Relaxed structures from a DFT study of Re on Ti's site in TiC (Fm-3m)

They can include metastable forms and reference structures, such as a clean host or a free molecule. Learned potentials proposed many of the starting structures, and made any amorphous part.

A periodic cell (C64ReTi63), relaxed in PBEsol:
128
Lattice="0 8.5862 8.5862 8.5862 0 8.5862 8.5862 8.5862 0" pbc="T T T"
C 2.14 2.143 2.142
Ti 4.292 2.151 2.149
Ti 2.148 4.296 2.149
C 4.291 4.295 2.146
Ti 6.434 4.293 2.149
Ti 4.29 6.438 2.149
C 6.442 6.446 2.141
C 8.584 8.588 2.131
Ti 2.15 0.001 2.153
Ti 8.584 6.435 2.152
Ti 4.291 0.001 4.293
C 4.291 2.148 4.293
Ti 2.148 2.151 4.294
Ti 6.434 2.151 4.291
C 2.145 4.295 4.293
Ti 4.291 4.295 4.293
C 6.437 4.295 4.293
Ti 8.584 4.295 4.293
Ti 2.148 6.438 4.291
C 4.291 6.441 4.293
Ti 6.434 6.438 4.294
C 8.584 6.44 4.29
C 6.436 8.588 4.29
Ti 8.584 8.588 4.282
C 10.732 8.588 4.29
C 8.584 10.735 4.29
Ti 6.431 0.002 6.433
C 6.442 2.144 6.444
Ti 4.289 2.151 6.436
Ti 8.584 2.155 6.433
Ti 2.148 4.293 6.436
C 4.291 4.295 6.439
Ti 6.434 4.296 6.436
C 8.584 4.292 6.438
C 2.14 6.446 6.443
Ti 4.292 6.438 6.436
C 6.437 6.441 6.439
Ti 8.584 6.44 6.439
C 10.731 6.441 6.439
C 4.289 8.588 6.438
Ti 6.437 8.588 6.438
C 8.584 8.588 6.436
Ti 10.731 8.588 6.439
C 12.88 8.588 6.438
C 6.437 10.734 6.439
Ti 8.584 10.735 6.439
C 10.731 10.734 6.439
C 8.584 12.883 6.438
Re 8.585 0.002 8.584
C 8.584 2.133 8.586
Ti 6.431 2.154 8.586
Ti 10.737 2.155 8.586
Ti 4.291 4.295 8.586
C 6.436 4.292 8.586
Ti 8.584 4.285 8.586
C 10.732 4.292 8.586
Ti 12.877 4.295 8.586
Ti 2.151 6.434 8.586
C 4.289 6.44 8.586
Ti 6.437 6.44 8.586
C 8.584 6.438 8.586
Ti 10.731 6.44 8.586
C 12.88 6.44 8.586
Ti 15.017 6.435 8.586
C 2.129 8.588 8.586
Ti 4.281 8.588 8.586
C 6.434 8.588 8.586
Ti 8.584 8.588 8.586
C 10.734 8.588 8.586
Ti 12.887 8.588 8.586
C 15.039 8.588 8.586
C 4.289 10.735 8.586
Ti 6.437 10.735 8.586
C 8.584 10.737 8.586
Ti 10.731 10.735 8.586
C 12.88 10.736 8.586
C 6.436 12.883 8.586
Ti 8.584 12.891 8.586
C 10.732 12.883 8.586
C 8.584 15.042 8.586
Ti 8.584 2.154 10.739
C 8.584 4.292 10.734
C 6.437 6.441 10.732
Ti 8.584 6.44 10.733
C 10.731 6.441 10.732
C 4.289 8.588 10.733
Ti 6.437 8.588 10.733
C 8.584 8.588 10.735
Ti 10.731 8.588 10.733
C 12.88 8.588 10.734
Ti 15.018 8.588 10.738
C 6.437 10.734 10.732
Ti 8.584 10.735 10.733
C 10.731 10.734 10.732
Ti 12.876 10.737 10.735
C 15.028 10.73 10.728
C 8.584 12.883 10.734
Ti 10.734 12.879 10.735
C 12.877 12.881 10.733
Ti 15.021 12.882 10.735
C 10.726 15.032 10.728
Ti 12.879 15.024 10.735
Ti 8.584 4.294 12.879
C 8.584 6.44 12.881
C 6.436 8.588 12.881
Ti 8.584 8.588 12.889
C 10.732 8.588 12.881
Ti 12.877 8.588 12.879
C 8.584 10.735 12.881
Ti 10.734 10.737 12.877
C 12.877 10.735 12.879
Ti 15.021 10.737 12.88
C 10.731 12.881 12.879
Ti 12.877 12.881 12.879
C 15.023 12.881 12.879
Ti 10.734 15.024 12.88
C 12.877 15.027 12.879
Ti 15.02 15.024 12.877
Ti 8.584 6.434 15.019
C 8.584 8.588 15.041
Ti 10.737 8.588 15.019
C 10.726 10.73 15.03
Ti 12.879 10.737 15.022
Ti 10.734 12.882 15.022
C 12.877 12.881 15.025
Ti 15.02 12.879 15.022
Ti 12.876 15.024 15.022
C 15.028 15.032 15.03
